Relaxed structures: I41/amd Sn(101) on C2/m Nb2Se(100)

5 cells of Sn(101) on 3 of Nb2Se(100), with [1-3-1] along [001]; the film is strained by +3.3% and −4.5% in the plane and +1.5% along its normal. The learned potential PET-MAD placed the film on the substrate, for up to three pairs of terminations. DFT then relaxed up to 6 Å on each side of the interface, with the rest of the substrate held and the rest of the film rigid, and the same atoms of each slab alone.

The interface (Nb48Se24Sn50), relaxed in r2SCAN+rVV10:
122
Lattice="0 9.3116 0 -10.2791 0 0 0 0 40.32" pbc="T T F"
Se -8.566 2.308 7.287
Se -5.139 2.308 7.287
Se -1.713 2.308 7.287
Nb -6.854 4.332 7.439
Nb -3.428 4.332 7.439
Nb -0.001 4.332 7.439
Nb -8.564 6.531 7.787
Nb -5.138 6.531 7.787
Nb -1.711 6.531 7.787
Se -6.853 8.538 8.151
Se -3.427 8.538 8.151
Se 0 8.538 8.151
Nb -10.277 1.603 9.271
Nb -6.851 1.603 9.271
Nb -3.425 1.603 9.271
Nb -8.565 3.943 9.642
Nb -5.139 3.943 9.642
Nb -1.712 3.943 9.642
Nb -6.852 6.265 9.939
Nb -3.426 6.265 9.939
Nb 0.001 6.265 9.939
Nb -8.567 8.632 10.228
Nb -5.141 8.632 10.228
Nb -1.714 8.632 10.228
Se -8.566 1.712 11.279
Se -5.139 1.712 11.279
Se -1.713 1.712 11.279
Nb -6.853 3.658 12.061
Nb -3.426 3.658 12.061
Nb 0 3.658 12.061
Nb -8.566 5.97 12.085
Nb -5.14 5.97 12.085
Nb -1.713 5.97 12.085
Se -6.853 7.956 12.212
Se -3.426 7.956 12.212
Se 0 7.956 12.212
Se -6.853 1.972 14.321
Se -3.426 1.972 14.321
Se 0 1.972 14.321
Nb -8.566 3.958 14.448
Nb -5.14 3.958 14.448
Nb -1.713 3.958 14.448
Nb -6.853 6.27 14.472
Nb -3.426 6.27 14.472
Nb 0 6.27 14.472
Se -8.565 8.207 15.211
Se -5.142 8.205 15.196
Se -1.716 8.208 15.223
Nb -8.561 1.314 16.272
Nb -5.134 1.302 16.264
Nb -1.701 1.331 16.29
Nb -6.86 3.651 16.649
Nb -3.419 3.647 16.659
Nb -10.272 3.663 16.679
Nb -8.575 5.928 16.881
Nb -5.135 5.926 16.87
Nb -1.707 5.936 16.908
Nb -6.836 8.262 17.196
Nb -3.445 8.27 17.203
Nb 0.001 8.29 17.206
Se -6.845 1.326 18.311
Se -3.441 1.337 18.322
Se -10.258 1.363 18.326
Nb -5.145 3.296 18.805
Nb -8.508 3.288 18.909
Nb -1.702 3.265 18.93
Se -8.576 7.63 19.096
Se -1.728 7.71 19.127
Nb -3.427 5.64 19.195
Nb -6.893 5.654 19.163
Se -5.135 7.612 19.164
Nb -0.093 5.693 19.294
Sn -3.753 3.386 21.297
Sn -1.469 1.513 21.436
Sn -6.713 3.711 21.404
Sn -9.874 3.857 21.485
Sn -8.738 0.926 21.56
Sn -5.682 0.191 21.72
Sn -2.049 5.671 21.743
Sn -9.649 7.334 21.898
Sn -6.671 6.698 22.061
Sn -2.966 8.476 22.221
Sn -3.211 2.459 24.209
Sn -7.453 0.619 24.303
Sn -9.242 4.194 24.402
Sn -5.075 6.083 24.499
Sn -1.004 8.02 24.474
Sn -6.348 3.378 24.6
Sn -2.167 5.241 24.714
Sn -8.35 7.04 24.717
Sn -0.341 1.575 24.801
Sn -4.465 9.058 24.803
Sn -8.571 0.941 27.113
Sn -4.459 2.803 27.113
Sn -0.348 4.666 27.113
Sn -6.515 6.528 27.113
Sn -2.404 8.39 27.113
Sn -5.708 0.085 27.634
Sn -1.596 1.947 27.634
Sn -7.764 3.81 27.634
Sn -3.652 5.672 27.634
Sn -9.82 7.534 27.634
Sn -10.08 1.378 30.119
Sn -5.968 3.24 30.119
Sn -1.856 5.103 30.119
Sn -8.024 6.965 30.119
Sn -3.912 8.827 30.119
Sn -7.164 0.502 30.352
Sn -3.053 2.365 30.352
Sn -9.22 4.227 30.352
Sn -5.108 6.089 30.352
Sn -0.997 7.952 30.352
Sn -1.323 1.851 32.824
Sn -7.49 3.714 32.824
Sn -3.379 5.576 32.824
Sn -9.546 7.438 32.824
Sn -5.434 9.301 32.824
Sn -8.627 0.957 33.051
Sn -4.516 2.819 33.051
Sn -0.404 4.681 33.051
Sn -6.571 6.544 33.051
Sn -2.46 8.406 33.051

The strained slab of I41/amd Sn(101) alone (Sn50), relaxed in r2SCAN+rVV10:
50
Lattice="0 9.3116 0 -10.2791 0 0 0 0 25.6" pbc="T T F"
Sn -5.62 0.017 7.284
Sn -1.509 1.879 7.279
Sn -7.676 3.74 7.286
Sn -3.565 5.604 7.279
Sn -9.73 7.464 7.283
Sn -8.934 1.033 7.425
Sn -4.821 2.896 7.427
Sn -0.712 4.758 7.428
Sn -6.876 6.62 7.423
Sn -2.766 8.484 7.43
Sn -7.23 0.457 9.856
Sn -3.117 2.318 9.855
Sn -9.286 4.181 9.858
Sn -5.174 6.044 9.854
Sn -1.061 7.905 9.857
Sn -0.183 1.446 10.148
Sn -2.241 5.17 10.149
Sn -8.405 7.033 10.148
Sn -6.351 3.309 10.151
Sn -4.296 8.895 10.152
Sn -8.611 0.91 12.531
Sn -4.5 2.772 12.531
Sn -0.388 4.634 12.531
Sn -6.555 6.497 12.531
Sn -2.444 8.359 12.531
Sn -5.748 0.054 13.052
Sn -1.637 1.916 13.052
Sn -7.804 3.779 13.052
Sn -3.692 5.641 13.052
Sn -9.86 7.503 13.052
Sn -10.12 1.347 15.537
Sn -6.008 3.209 15.537
Sn -1.896 5.071 15.537
Sn -8.064 6.934 15.537
Sn -3.952 8.796 15.537
Sn -7.204 0.471 15.77
Sn -3.093 2.334 15.77
Sn -9.26 4.196 15.77
Sn -5.149 6.058 15.77
Sn -1.037 7.92 15.77
Sn -1.363 1.82 18.242
Sn -7.53 3.682 18.242
Sn -3.419 5.545 18.242
Sn -9.586 7.407 18.242
Sn -5.475 9.269 18.242
Sn -8.667 0.925 18.469
Sn -4.556 2.788 18.469
Sn -0.444 4.65 18.469
Sn -6.611 6.512 18.469
Sn -2.5 8.375 18.469
